Relaxed point defects in SnZnIn2O6 (Ibca)

Each is one defect in a periodic cell, named by the atoms that it adds and removes. Nearby atoms may have rearranged, and its site needn't be the most stable one. Unless it was free, the lattice is the bulk crystal's, which may come from another functional.

Zn in place of one O atom (In16O47Sn8Zn9, charge +3, atomic moments summing to 0.7 μB), loosely relaxed in r2SCAN:
80
Lattice="0 -9.9573 0 0 0 9.9645 -9.9846 0 0" pbc="T T T"
In -4.934 -7.526 0.271
In -0.003 -2.441 0.301
O -6.455 -8.804 1.1
O -8.428 -6.631 1.1
O -8.315 -3.782 1.059
O -1.085 -8.264 1.202
O -3.567 -6.117 1.179
O -3.842 -3.349 1.166
O -6.071 -1.553 1.168
O -1.535 -1.122 1.16
O -3.753 -8.837 1.568
O -1.224 -3.784 1.553
O -8.774 -1.106 1.572
Zn -7.766 -5.177 2.345
Sn -7.445 -2.398 2.439
Sn -2.53 -2.406 2.447
Zn -5.192 -0.024 2.435
Sn -7.524 -7.853 2.521
Sn -2.511 -7.477 2.497
Zn -4.503 -4.901 2.514
Zn -0.356 -0.053 2.499
Zn -0.206 -4.593 2.898
O -6.259 -4.125 3.123
O -8.843 -9.03 3.441
O -1.186 -6.106 3.425
O -3.803 -1.092 3.378
O -1.575 -8.791 3.799
O -6.069 -8.524 3.789
O -3.875 -6.563 3.786
O -3.406 -3.779 3.815
O -8.812 -3.494 3.763
O -1.122 -1.653 3.786
O -8.269 -6.333 3.859
O -6.541 -1.313 3.872
In -4.925 -2.489 4.649
In -0.017 -7.541 4.664
In -2.554 -5.325 5.049
In -2.447 -0.34 4.998
In -7.408 -9.712 5.058
In -7.496 -4.721 5.123
In -4.961 -7.511 5.349
In -9.971 -2.496 5.373
O -3.358 -8.776 6.115
O -1.57 -3.806 6.118
O -6.108 -3.424 6.082
O -8.392 -1.224 6.108
O -8.798 -8.42 6.164
O -1.131 -6.57 6.169
O -6.529 -6.208 6.197
O -3.809 -1.584 6.177
O -6.112 -8.876 6.61
O -3.811 -6.125 6.62
O -8.791 -3.872 6.623
O -1.135 -1.119 6.599
Zn -5.244 -4.979 7.449
Zn -0.38 -4.979 7.442
Sn -7.438 -2.459 7.416
Sn -7.453 -7.546 7.47
Sn -2.454 -7.488 7.463
Sn -2.458 -2.48 7.471
Zn -9.653 -0.006 7.471
Zn -4.589 -0.01 7.461
O -8.873 -6.153 8.226
O -1.12 -8.839 8.343
O -3.795 -3.85 8.311
O -6.113 -1.113 8.292
O -3.808 -8.396 8.736
O -6.503 -3.757 8.709
O -8.799 -1.6 8.74
O -8.367 -8.776 8.836
O -6.146 -6.553 8.849
O -1.596 -6.183 8.848
O -1.117 -3.411 8.763
O -3.341 -1.18 8.817
In -9.952 -7.466 9.593
In -7.623 -5.212 9.571
In -4.941 -2.456 9.557
In -2.419 -9.6 9.929
In -2.535 -4.648 9.913
In -7.429 -0.361 9.883

Zn in place of one Sn atom (In16O48Sn7Zn9, charge -2), loosely relaxed in r2SCAN:
80
Lattice="0 -9.9573 0 0 0 9.9645 -9.9846 0 0" pbc="T T T"
In -2.498 -9.613 0.014
In -2.474 -4.648 0.011
In -7.467 -0.313 0.026
In -7.473 -5.354 0.054
In -5.039 -7.473 0.414
In -9.967 -2.493 0.38
O -6.533 -8.809 1.145
O -3.36 -6.175 1.135
O -8.384 -3.775 1.147
O -1.138 -8.38 1.192
O -8.886 -6.513 1.16
O -3.829 -3.389 1.172
O -6.135 -1.639 1.177
O -1.581 -1.184 1.157
O -3.796 -8.845 1.628
O -6.115 -6.038 1.562
O -1.153 -3.863 1.633
O -8.808 -1.122 1.611
Zn -5.37 -9.876 2.51
Zn -0.285 -9.941 2.505
Zn -7.486 -7.468 2.49
Sn -2.496 -7.469 2.491
Zn -9.604 -5.065 2.471
Zn -4.704 -5.002 2.474
Sn -7.486 -2.492 2.49
Sn -2.495 -2.493 2.49
O -3.836 -1.122 3.348
O -8.864 -8.906 3.423
O -1.195 -6.096 3.354
O -6.165 -3.863 3.369
O -1.632 -8.765 3.846
O -6.093 -8.424 3.819
O -3.854 -6.561 3.79
O -8.443 -6.132 3.837
O -3.408 -3.8 3.824
O -8.839 -3.343 3.804
O -1.162 -1.594 3.809
O -6.588 -1.207 3.833
In -9.936 -7.467 4.568
In -5.007 -2.492 4.6
In -7.502 -9.586 4.928
In -2.493 -5.329 4.967
In -7.508 -4.672 4.955
In -2.517 -0.335 4.971
In -5.013 -7.488 5.32
In -9.972 -2.47 5.35
O -1.147 -6.592 6.145
O -6.568 -6.157 6.138
O -1.585 -3.803 6.134
O -8.388 -1.162 6.148
O -3.418 -8.797 6.164
O -8.848 -8.359 6.192
O -6.152 -3.39 6.155
O -3.845 -1.613 6.157
O -6.17 -8.848 6.634
O -3.823 -6.109 6.592
O -8.825 -3.849 6.603
O -1.173 -1.113 6.608
Zn -9.642 -9.94 7.475
Zn -4.675 -9.942 7.491
Sn -7.488 -7.47 7.473
Sn -2.495 -7.471 7.473
Zn -5.334 -5.003 7.472
Zn -0.314 -5 7.454
Sn -7.487 -2.492 7.473
Sn -2.495 -2.493 7.473
O -8.805 -6.092 8.313
O -3.818 -3.871 8.337
O -6.149 -1.135 8.343
O -1.167 -8.833 8.355
O -8.408 -8.783 8.81
O -3.844 -8.35 8.802
O -6.128 -6.583 8.755
O -1.574 -6.143 8.783
O -6.586 -3.823 8.797
O -1.145 -3.372 8.788
O -8.824 -1.594 8.79
O -3.405 -1.182 8.811
In -9.963 -7.452 9.625
In -5.003 -2.514 9.596

Zn in place of one Sn atom (In16O48Sn7Zn9, charge -1, atomic moments summing to 0.9 μB), relaxed in r2SCAN:
80
Lattice="0 -9.9573 0 0 0 9.9645 -9.9846 0 0" pbc="T T T"
In -2.492 -9.613 0.002
In -7.49 -5.344 0.037
In -2.492 -4.644 0.006
In -7.471 -0.312 0.019
In -5.032 -7.494 0.401
In -9.973 -2.494 0.375
O -8.388 -3.775 1.148
O -6.542 -8.801 1.169
O -1.143 -8.367 1.186
O -8.87 -6.52 1.161
O -3.418 -6.156 1.156
O -3.839 -3.383 1.176
O -6.144 -1.619 1.178
O -1.572 -1.169 1.168
O -3.796 -8.845 1.629
O -6.149 -6.09 1.627
O -1.162 -3.864 1.627
O -8.82 -1.111 1.629
Zn -5.352 -9.886 2.519
Zn -0.293 -9.942 2.487
Zn -7.487 -7.47 2.491
Sn -2.495 -7.47 2.49
Zn -9.623 -5.056 2.463
Zn -4.696 -5 2.494
Sn -7.488 -2.493 2.489
Sn -2.495 -2.493 2.491
O -8.826 -8.85 3.354
O -1.194 -6.096 3.354
O -6.155 -3.873 3.352
O -3.828 -1.121 3.355
O -1.573 -8.785 3.825
O -6.106 -8.421 3.821
O -3.846 -6.575 3.796
O -8.433 -6.14 3.814
O -3.418 -3.815 3.813
O -8.831 -3.365 3.803
O -1.151 -1.6 3.805
O -6.587 -1.21 3.831
In -9.942 -7.447 4.581
In -5.001 -2.492 4.606
In -7.486 -9.598 4.944
In -2.498 -5.327 4.98
In -7.504 -4.673 4.962
In -2.499 -0.34 4.976
In -5.009 -7.488 5.329
In -9.973 -2.482 5.35
O -3.404 -8.792 6.147
O -6.572 -6.16 6.142
O -1.588 -3.802 6.132
O -6.152 -3.392 6.149
O -8.391 -1.165 6.142
O -8.84 -8.365 6.165
O -1.146 -6.584 6.152
O -3.842 -1.61 6.157
O -6.163 -8.845 6.634
O -3.827 -6.109 6.597
O -8.823 -3.853 6.605
O -1.167 -1.119 6.609
Zn -4.666 -9.951 7.481
Zn -9.645 -9.948 7.473
Sn -7.488 -7.47 7.472
Sn -2.495 -7.47 7.474
Zn -5.331 -4.993 7.473
Zn -0.324 -4.989 7.465
Sn -7.487 -2.492 7.473
Sn -2.496 -2.493 7.472
O -1.163 -8.832 8.349
O -8.813 -6.095 8.312
O -3.823 -3.866 8.338
O -6.151 -1.129 8.34
O -8.403 -8.78 8.805
O -3.845 -8.357 8.794
O -6.135 -6.577 8.781
O -1.586 -6.149 8.8
O -6.584 -3.82 8.803
O -1.149 -3.374 8.788
O -8.824 -1.591 8.795
O -3.402 -1.183 8.814
In -9.966 -7.452 9.617
In -5.003 -2.503 9.596

Zn in place of one In atom (In15O48Sn8Zn9, charge -1), relaxed in r2SCAN:
80
Lattice="0 -9.9573 0 0 0 9.9645 -9.9846 0 0" pbc="T T T"
In -5.015 -7.434 0.362
In -9.948 -2.53 0.371
O -8.362 -3.831 1.134
O -1.569 -1.182 1.148
O -6.566 -8.794 1.156
O -1.133 -8.357 1.174
O -8.803 -6.554 1.159
O -3.391 -6.151 1.157
O -3.838 -3.38 1.178
O -6.126 -1.6 1.177
O -3.82 -8.83 1.616
O -6.134 -6.097 1.642
O -1.162 -3.869 1.621
O -8.805 -1.127 1.618
Zn -9.606 -5.005 2.429
Zn -5.327 -9.952 2.484
Zn -0.308 -9.954 2.478
Sn -2.488 -7.467 2.483
Sn -7.473 -7.436 2.46
Zn -4.674 -4.99 2.487
Sn -7.477 -2.525 2.464
Sn -2.487 -2.49 2.483
O -8.804 -8.831 3.344
O -1.158 -6.098 3.349
O -6.146 -3.863 3.371
O -3.819 -1.114 3.355
O -1.578 -8.783 3.818
O -6.138 -8.361 3.802
O -3.832 -6.582 3.808
O -8.393 -6.154 3.827
O -3.397 -3.794 3.827
O -8.833 -3.383 3.793
O -1.143 -1.593 3.799
O -6.582 -1.186 3.813
In -9.97 -7.464 4.603
In -4.995 -2.487 4.613
In -7.485 -9.619 4.979
In -2.491 -5.316 4.98
In -7.483 -4.638 4.979
In -2.493 -0.335 4.979
In -9.974 -2.486 5.346
In -4.998 -7.463 5.357
O -3.406 -8.782 6.14
O -6.576 -6.155 6.133
O -1.584 -3.796 6.135
O -8.389 -1.183 6.149
O -8.833 -8.363 6.16
O -1.151 -6.582 6.151
O -6.137 -3.38 6.165
O -3.841 -1.593 6.16
O -6.163 -8.833 6.615
O -3.825 -6.097 6.61
O -8.82 -3.861 6.586
O -1.168 -1.116 6.605
Zn -9.647 -9.953 7.477
Zn -4.673 -9.955 7.483
Sn -2.495 -7.466 7.476
Sn -7.494 -7.437 7.5
Zn -5.357 -5.008 7.533
Zn -0.305 -4.987 7.476
Sn -7.49 -2.524 7.495
Sn -2.497 -2.491 7.476
O -1.166 -8.832 8.345
O -8.83 -6.097 8.32
O -3.821 -3.87 8.337
O -6.161 -1.128 8.343
O -8.403 -8.793 8.803
O -3.85 -8.357 8.785
O -6.163 -6.554 8.799
O -1.593 -6.151 8.803
O -6.606 -3.834 8.824
O -1.144 -3.381 8.781
O -8.842 -1.6 8.781
O -3.413 -1.184 8.813
In -9.954 -7.433 9.598
In -5.019 -2.532 9.588
In -2.493 -9.616 9.963
Zn -7.485 -5.304 9.963
In -2.492 -4.637 9.962
In -7.485 -0.341 9.962

Sn in place of one O atom (In16O47Sn9Zn8, charge +2), loosely relaxed in r2SCAN:
80
Lattice="0 -9.9573 0 0 0 9.9645 -9.9846 0 0" pbc="T T T"
In -7.435 -0.258 0.082
In -4.874 -7.389 0.305
In -0.011 -2.387 0.393
O -6.483 -8.657 1.101
O -1.041 -8.366 1.123
O -8.832 -6.361 1.144
O -3.247 -6.158 1.083
O -8.394 -3.67 1.093
O -3.872 -3.418 1.118
O -6.13 -1.539 1.227
O -1.612 -1.16 1.153
O -3.747 -8.82 1.534
O -6.022 -5.977 1.481
O -1.208 -3.841 1.512
O -8.819 -0.999 1.702
Zn -9.708 -4.854 2.268
Zn -5.264 -9.901 2.373
Sn -2.404 -7.474 2.435
Sn -7.283 -7.319 2.449
Sn -2.535 -2.539 2.412
Zn -0.381 -9.944 2.543
Zn -4.608 -4.969 2.46
Sn -7.519 -2.461 2.504
O -4.013 -1.276 3.188
O -0.986 -6.136 3.307
O -6.256 -3.956 3.354
O -3.759 -6.572 3.724
O -8.92 -3.47 3.737
O -1.851 -8.935 3.754
O -5.944 -8.594 3.796
O -3.405 -3.842 3.783
O -1.286 -1.662 3.793
O -9.285 -8.912 3.96
O -6.728 -1.325 3.98
Sn -9.298 -6.746 4.552
In -5.081 -2.617 4.562
In -2.896 -0.471 4.747
In -2.411 -5.337 4.908
In -7.427 -9.593 5.008
In -7.537 -4.602 5.048
In -4.9 -7.491 5.28
In -9.984 -2.445 5.285
In -0.711 -8.981 5.658
O -1.136 -6.883 5.928
O -6.49 -6.162 6.028
O -3.287 -8.817 6.132
O -1.524 -3.826 6.126
O -3.922 -1.672 6.11
O -8.723 -8.108 6.19
O -6.152 -3.396 6.19
O -8.461 -1.018 6.254
O -3.749 -6.058 6.524
O -1.187 -0.993 6.459
O -6.084 -8.795 6.615
O -8.801 -3.682 6.635
Zn -5.267 -4.917 7.408
Sn -2.505 -2.469 7.401
Zn -4.638 -9.926 7.476
Sn -7.348 -7.395 7.509
Sn -2.512 -7.376 7.474
Sn -7.427 -2.391 7.484
Zn -0.206 -4.773 7.574
Zn -9.501 -0.113 7.804
O -1.06 -8.793 8.207
O -8.715 -6.003 8.309
O -3.797 -3.825 8.284
O -6.133 -1.033 8.373
O -3.766 -8.325 8.746
O -6.009 -6.458 8.721
O -1.485 -6.065 8.665
O -1.119 -3.251 8.734
O -3.368 -1.132 8.731
O -8.323 -8.708 8.837
O -6.529 -3.702 8.797
O -8.762 -1.557 8.881
In -9.905 -7.368 9.568
In -4.972 -2.428 9.59
In -2.434 -9.599 9.917
In -7.426 -5.2 9.923
In -2.487 -4.606 9.86

Sn in place of one O atom (In16O47Sn9Zn8, charge +4), loosely relaxed in r2SCAN:
80
Lattice="0 -9.9573 0 0 0 9.9645 -9.9846 0 0" pbc="T T T"
In -4.89 -7.403 0.375
In -0.015 -2.413 0.389
O -6.479 -8.776 1.032
O -1.073 -8.356 1.134
O -3.301 -6.144 1.145
O -8.402 -3.735 1.102
O -3.879 -3.406 1.145
O -6.132 -1.587 1.179
O -1.594 -1.149 1.158
O -8.781 -6.49 1.253
O -1.2 -3.839 1.533
O -3.741 -8.82 1.634
O -6.11 -6.083 1.622
O -8.808 -1.019 1.67
Sn -7.363 -7.541 2.325
Zn -9.7 -4.835 2.297
Sn -2.518 -2.527 2.419
Zn -5.303 -0.013 2.383
Zn -0.319 -9.911 2.492
Sn -2.391 -7.465 2.484
Zn -4.622 -4.97 2.477
Sn -7.497 -2.474 2.476
O -3.947 -1.215 3.207
O -1.012 -6.084 3.319
O -6.214 -3.91 3.342
O -8.821 -8.488 3.402
O -6.097 -8.377 3.725
O -8.88 -3.467 3.736
O -3.722 -6.597 3.794
O -3.412 -3.818 3.789
O -1.234 -1.645 3.789
O -6.631 -1.206 3.848
O -1.512 -8.868 3.878
Sn -9.421 -6.74 4.545
In -5.039 -2.558 4.568
In -2.771 -0.429 4.716
In -2.448 -5.275 4.948
In -7.441 -9.595 4.961
In -7.489 -4.614 4.99
In -4.947 -7.445 5.284
In -9.968 -2.463 5.288
In -0.916 -8.837 6.012
O -8.84 -8.208 6.03
O -1.094 -6.679 6.011
O -6.587 -6.196 6.049
O -3.23 -8.729 6.124
O -1.533 -3.777 6.135
O -3.861 -1.583 6.093
O -6.11 -3.416 6.151
O -8.404 -1.095 6.174
O -1.109 -0.984 6.548
O -6.107 -8.81 6.554
O -3.832 -6.014 6.553
O -8.784 -3.776 6.594
Sn -7.409 -2.474 7.443
Sn -2.498 -2.45 7.422
Zn -4.647 -9.952 7.457
Sn -7.404 -7.447 7.495
Zn -5.311 -4.912 7.466
Sn -2.643 -7.253 7.598
Zn -0.227 -4.786 7.582
Zn -9.495 -0.273 7.748
O -1.148 -8.714 8.21
O -3.791 -3.818 8.293
O -6.132 -1.088 8.313
O -8.757 -6.077 8.352
O -8.398 -8.804 8.745
O -1.125 -3.263 8.747
O -3.38 -1.12 8.739
O -3.841 -8.34 8.786
O -6.069 -6.532 8.769
O -1.511 -6.042 8.751
O -6.524 -3.771 8.785
O -8.739 -1.669 8.847
In -9.931 -7.412 9.579
In -4.962 -2.453 9.575
In -2.505 -4.579 9.911
In -2.479 -9.609 9.951
In -7.426 -5.249 9.952
In -7.428 -0.348 9.954

Sn in place of one O atom (In16O47Sn9Zn8, charge +6), loosely relaxed in r2SCAN:
80
Lattice="0 -9.9573 0 0 0 9.9645 -9.9846 0 0" pbc="T T T"
In -2.498 -9.599 0.036
In -2.444 -4.519 0.006
In -4.925 -7.361 0.33
In -9.943 -2.388 0.387
O -6.468 -8.725 0.992
O -3.285 -6.123 1.132
O -8.36 -3.727 1.104
O -1.036 -8.351 1.235
O -3.834 -3.364 1.165
O -6.083 -1.534 1.16
O -1.547 -1.129 1.175
O -8.753 -6.473 1.289
O -3.727 -8.778 1.637
O -6.083 -6.048 1.568
O -1.137 -3.819 1.579
O -8.748 -1.011 1.662
Sn -7.313 -7.51 2.33
Zn -9.634 -4.819 2.33
Zn -5.264 -0.008 2.347
Zn -4.589 -4.909 2.424
Sn -7.438 -2.455 2.444
Sn -2.453 -2.51 2.436
Zn -0.271 -9.946 2.489
Sn -2.376 -7.421 2.464
O -3.907 -1.208 3.176
O -6.168 -3.896 3.325
O -8.732 -8.542 3.379
O -0.867 -6.039 3.418
O -6.027 -8.401 3.675
O -8.862 -3.453 3.723
O -3.65 -6.57 3.796
O -3.351 -3.811 3.784
O -1.171 -1.558 3.815
O -6.554 -1.229 3.845
O -1.394 -8.725 4.014
Sn -9.742 -7.229 4.607
In -4.972 -2.579 4.582
In -2.754 -0.388 4.637
In -7.422 -9.626 4.915
In -2.425 -5.244 4.981
In -7.488 -4.481 4.954
In -4.843 -7.552 5.196
O -7.928 -6.447 5.224
In -9.932 -2.465 5.302
O -3.351 -8.828 6.148
O -9.08 -8.541 6.115
O -1.227 -6.762 6.104
O -3.758 -1.609 6.059
O -8.258 -1.199 6.118
O -1.481 -3.794 6.162
O -6.014 -3.578 6.174
In -1.165 -8.986 6.35
O -6.239 -8.576 6.456
O -3.975 -6.038 6.508
O -8.728 -3.779 6.613
O -0.99 -1.069 6.708
Sn -7.617 -7.431 7.421
Sn -2.443 -2.444 7.448
Zn -4.608 -9.933 7.458
Sn -7.32 -2.518 7.451
Zn -5.214 -4.853 7.599
Zn -0.216 -4.733 7.602
Sn -2.733 -7.114 7.698
Zn -9.275 -0.341 7.657
O -6.077 -1.043 8.241
O -3.716 -3.806 8.33
O -1.327 -8.61 8.389
O -8.837 -6.068 8.352
O -6.165 -6.475 8.573
O -8.461 -8.796 8.748
O -3.342 -1.095 8.74
O -3.942 -8.311 8.761
O -1.519 -5.973 8.792
O -6.442 -3.735 8.846
O -1.074 -3.242 8.778
O -8.626 -1.702 8.855
In -9.963 -7.395 9.648
In -4.897 -2.392 9.592
In -7.436 -5.231 9.924
In -7.39 -0.316 9.935

Sn in place of one O atom (In16O47Sn9Zn8, charge +5, atomic moments summing to 0.7 μB), loosely relaxed in r2SCAN:
80
Lattice="0 -9.9573 0 0 0 9.9645 -9.9846 0 0" pbc="T T T"
In -2.497 -9.594 0.007
In -4.927 -7.371 0.315
In -9.973 -2.412 0.396
O -6.475 -8.743 0.963
O -3.334 -6.114 1.112
O -8.378 -3.746 1.115
O -1.076 -8.339 1.199
O -3.848 -3.362 1.168
O -6.099 -1.557 1.192
O -1.565 -1.122 1.171
O -8.778 -6.497 1.275
O -3.752 -8.79 1.62
O -6.108 -6.061 1.58
O -1.167 -3.808 1.571
O -8.771 -1.045 1.667
Sn -7.319 -7.54 2.303
Zn -9.659 -4.831 2.317
Sn -2.446 -7.417 2.445
Zn -4.626 -4.915 2.438
Sn -2.483 -2.49 2.443
Zn -5.281 -0.011 2.367
Zn -0.287 -9.94 2.478
Sn -7.458 -2.487 2.469
O -3.902 -1.167 3.222
O -8.738 -8.593 3.318
O -1.054 -6.008 3.289
O -6.185 -3.91 3.349
O -6.057 -8.435 3.67
O -3.731 -6.573 3.793
O -3.389 -3.787 3.79
O -8.863 -3.523 3.756
O -1.189 -1.549 3.816
O -6.601 -1.248 3.865
O -1.349 -8.697 3.986
Sn -9.755 -7.131 4.418
In -4.999 -2.548 4.592
In -2.742 -0.348 4.707
In -7.419 -9.628 4.946
In -2.482 -5.248 4.975
In -7.471 -4.584 4.994
In -4.994 -7.444 5.245
In -9.95 -2.475 5.299
O -6.863 -6.379 5.755
O -8.941 -8.306 5.999
O -3.265 -8.731 6.132
O -1.182 -6.687 6.061
O -1.524 -3.767 6.142
O -3.801 -1.564 6.086
O -6.05 -3.483 6.177
O -8.343 -1.159 6.156
In -1.004 -8.891 6.26
O -6.14 -8.8 6.534
O -3.943 -5.998 6.533
O -8.758 -3.806 6.598
O -1.042 -1.015 6.653
Zn -4.652 -9.945 7.442
Sn -7.475 -7.446 7.435
Sn -2.471 -2.431 7.446
Zn -5.258 -4.852 7.548
Sn -7.362 -2.514 7.451
Sn -2.727 -7.171 7.632
Zn -0.242 -4.799 7.567
Zn -9.371 -0.355 7.727
O -1.252 -8.657 8.329
O -8.795 -6.093 8.349
O -3.75 -3.797 8.325
O -6.109 -1.092 8.295
O -8.44 -8.823 8.711
O -6.102 -6.496 8.653
O -3.368 -1.1 8.748
O -3.901 -8.332 8.764
O -1.537 -6.011 8.769
O -6.486 -3.762 8.831
O -1.094 -3.255 8.76
O -8.673 -1.721 8.867
In -9.952 -7.409 9.609
In -4.93 -2.417 9.594
In -7.45 -5.254 9.926
In -2.469 -4.535 9.945
In -7.404 -0.345 9.942

Sn in place of one Zn atom (In16O48Sn9Zn7, charge +2), loosely relaxed in r2SCAN:
80
Lattice="0 -9.9573 0 0 0 9.9645 -9.9846 0 0" pbc="T T T"
In -4.97 -7.405 0.313
In -0.005 -2.497 0.349
O -8.396 -3.803 1.14
O -6.556 -8.819 1.178
O -1.182 -8.36 1.17
O -8.849 -6.575 1.171
O -3.407 -6.164 1.164
O -3.851 -3.374 1.177
O -6.073 -1.532 1.222
O -1.581 -1.177 1.164
O -3.862 -8.866 1.625
O -6.165 -6.122 1.62
O -1.16 -3.878 1.603
O -8.784 -1.119 1.613
Sn -7.525 -7.428 2.486
Sn -2.465 -7.435 2.498
Zn -9.667 -4.98 2.488
Zn -4.666 -4.98 2.488
Sn -7.525 -2.532 2.485
Sn -2.465 -2.526 2.475
Sn -5.354 -0.004 2.484
Zn -0.332 -0.001 2.487
O -3.862 -1.094 3.348
O -8.784 -8.841 3.359
O -1.16 -6.084 3.371
O -6.167 -3.839 3.355
O -6.074 -8.433 3.75
O -1.582 -8.785 3.81
O -3.851 -6.59 3.797
O -8.397 -6.159 3.834
O -3.406 -3.797 3.811
O -8.849 -3.385 3.801
O -1.182 -1.6 3.802
O -6.556 -1.143 3.793
In -0.007 -7.465 4.625
In -4.97 -2.557 4.659
In -7.525 -9.615 5.028
In -2.498 -5.317 4.991
In -7.505 -4.646 5
In -2.452 -0.322 5.026
In -4.975 -7.461 5.378
In -0.013 -2.502 5.354
O -3.409 -8.782 6.149
O -6.578 -6.177 6.111
O -1.59 -3.801 6.129
O -3.835 -1.592 6.14
O -8.391 -1.202 6.121
O -8.859 -8.369 6.175
O -1.148 -6.573 6.164
O -6.145 -3.398 6.174
O -6.17 -8.844 6.582
O -3.823 -6.091 6.608
O -8.821 -3.867 6.604
O -1.158 -1.124 6.612
Sn -7.499 -7.459 7.464
Sn -2.492 -7.46 7.471
Zn -5.32 -4.98 7.468
Zn -0.334 -4.98 7.469
Sn -7.5 -2.503 7.475
Sn -2.491 -2.501 7.465
Zn -9.663 -0.002 7.471
Zn -4.668 -0.002 7.471
O -1.158 -8.837 8.327
O -8.82 -6.093 8.333
O -3.822 -3.87 8.327
O -6.168 -1.121 8.357
O -8.39 -8.759 8.82
O -3.835 -8.368 8.797
O -6.144 -6.561 8.764
O -1.591 -6.16 8.807
O -6.578 -3.786 8.825
O -1.149 -3.388 8.775
O -8.859 -1.595 8.764
O -3.409 -1.181 8.79
In -0.013 -7.459 9.583
In -4.974 -2.503 9.561
In -2.453 -9.639 9.911
In -7.504 -5.315 9.938
In -2.499 -4.645 9.947
In -7.524 -0.35 9.91

Sn in place of one In atom (In15O48Sn9Zn8, charge +1), loosely relaxed in r2SCAN:
80
Lattice="0 -9.9573 0 0 0 9.9645 -9.9846 0 0" pbc="T T T"
In -4.991 -7.466 0.366
In -0.001 -2.489 0.37
O -6.591 -8.77 1.151
O -1.142 -8.373 1.194
O -8.84 -6.561 1.193
O -3.391 -6.162 1.153
O -8.4 -3.795 1.158
O -3.851 -3.392 1.182
O -6.135 -1.587 1.182
O -1.585 -1.181 1.156
O -3.825 -8.846 1.63
O -6.158 -6.086 1.632
O -1.175 -3.871 1.63
O -8.81 -1.104 1.628
Sn -7.478 -7.453 2.48
Sn -2.505 -7.48 2.48
Zn -4.66 -4.968 2.488
Zn -9.655 -4.944 2.478
Sn -7.484 -2.487 2.486
Sn -2.502 -2.489 2.486
Zn -5.325 -0.008 2.484
Zn -0.33 -0.027 2.474
O -8.867 -8.789 3.373
O -1.116 -6.143 3.374
O -6.168 -3.864 3.365
O -3.819 -1.111 3.365
O -6.162 -8.35 3.8
O -3.821 -6.587 3.8
O -3.403 -3.804 3.823
O -8.843 -3.395 3.795
O -1.143 -1.579 3.795
O -6.584 -1.172 3.822
O -1.543 -8.736 3.894
O -8.439 -6.196 3.895
Sn -9.983 -7.465 4.58
In -4.993 -2.488 4.614
In -7.479 -9.624 4.988
In -2.507 -5.31 4.987
In -7.486 -4.624 4.995
In -2.497 -0.351 4.995
In -4.991 -7.467 5.347
In -0.001 -2.487 5.349
O -3.419 -8.791 6.136
O -8.864 -8.299 6.09
O -1.118 -6.634 6.092
O -6.562 -6.142 6.136
O -1.569 -3.829 6.149
O -6.139 -3.366 6.166
O -3.845 -1.608 6.165
O -8.416 -1.147 6.153
O -6.184 -8.828 6.599
O -3.798 -6.106 6.598
O -8.811 -3.845 6.605
O -1.175 -1.131 6.608
Sn -2.501 -7.487 7.47
Sn -7.483 -7.446 7.469
Zn -5.316 -4.972 7.472
Zn -0.31 -4.947 7.496
Sn -7.484 -2.477 7.476
Sn -2.501 -2.501 7.475
Zn -9.675 -0.034 7.501
Zn -4.669 -0.005 7.473
O -1.17 -8.844 8.339
O -8.814 -6.091 8.342
O -3.825 -3.872 8.338
O -6.159 -1.106 8.341
O -8.41 -8.781 8.761
O -3.848 -8.366 8.786
O -6.137 -6.566 8.787
O -1.574 -6.153 8.762
O -6.577 -3.792 8.806
O -1.15 -3.382 8.791
O -8.837 -1.596 8.792
O -3.409 -1.186 8.807
In 0.001 -7.467 9.592
In -4.993 -2.49 9.596
In -2.502 -9.63 9.959
In -7.482 -5.302 9.961
In -2.498 -4.647 9.953
In -7.486 -0.33 9.953

In in place of one O atom (In17O47Sn8Zn8, charge +1), loosely relaxed in r2SCAN:
80
Lattice="0 -9.9573 0 0 0 9.9645 -9.9846 0 0" pbc="T T T"
In -7.43 -0.268 0.059
In -4.881 -7.397 0.32
In -0.01 -2.392 0.377
O -6.472 -8.687 1.098
O -1.041 -8.361 1.145
O -8.848 -6.358 1.142
O -3.269 -6.153 1.086
O -8.396 -3.676 1.089
O -3.873 -3.419 1.122
O -6.125 -1.55 1.208
O -1.608 -1.163 1.155
O -6.047 -5.997 1.51
O -1.209 -3.834 1.504
O -3.747 -8.817 1.551
O -8.808 -1.007 1.655
Zn -9.713 -4.849 2.287
Zn -5.28 -9.921 2.407
Sn -2.405 -7.456 2.445
Sn -7.309 -7.37 2.443
Sn -2.536 -2.541 2.423
Zn -4.624 -4.979 2.476
Sn -7.515 -2.453 2.494
Zn -0.365 -0.006 2.534
O -3.994 -1.269 3.196
O -1.036 -6.096 3.297
O -6.26 -3.941 3.347
O -3.774 -6.566 3.732
O -8.93 -3.386 3.717
O -1.846 -8.912 3.76
O -5.936 -8.568 3.805
O -3.41 -3.849 3.786
O -1.297 -1.661 3.8
O -9.244 -9.069 3.939
O -6.672 -1.281 3.924
In -9.259 -6.709 4.495
In -5.076 -2.617 4.557
In -2.881 -0.453 4.766
In -2.398 -5.344 4.915
In -7.417 -9.596 5.006
In -7.565 -4.622 5.035
In -4.902 -7.479 5.298
In -9.978 -2.42 5.29
In -0.636 -8.923 5.583
O -1.155 -6.872 5.972
O -3.325 -8.818 6.141
O -6.454 -6.149 6.079
O -1.527 -3.805 6.115
O -3.917 -1.679 6.114
O -8.701 -8.125 6.186
O -6.173 -3.393 6.166
O -8.43 -1.039 6.244
O -3.741 -6.051 6.539
O -1.17 -0.948 6.454
O -6.087 -8.802 6.626
O -8.821 -3.684 6.646
Zn -5.273 -4.923 7.404
Sn -2.497 -2.462 7.398
Zn -4.637 -9.919 7.483
Sn -7.354 -7.397 7.509
Sn -2.504 -7.391 7.475
Sn -7.434 -2.405 7.477
Zn -0.216 -4.808 7.55
Zn -9.518 -0.1 7.775
O -1.069 -8.792 8.259
O -8.721 -6.01 8.309
O -3.8 -3.82 8.283
O -6.127 -1.047 8.363
O -1.49 -6.067 8.683
O -1.122 -3.256 8.728
O -3.362 -1.134 8.737
O -8.327 -8.707 8.844
O -3.769 -8.326 8.757
O -6.025 -6.473 8.752
O -6.53 -3.713 8.795
O -8.774 -1.549 8.857
In -9.913 -7.372 9.578
In -4.968 -2.435 9.588
In -2.435 -9.594 9.934
In -7.433 -5.21 9.93
In -2.491 -4.608 9.861
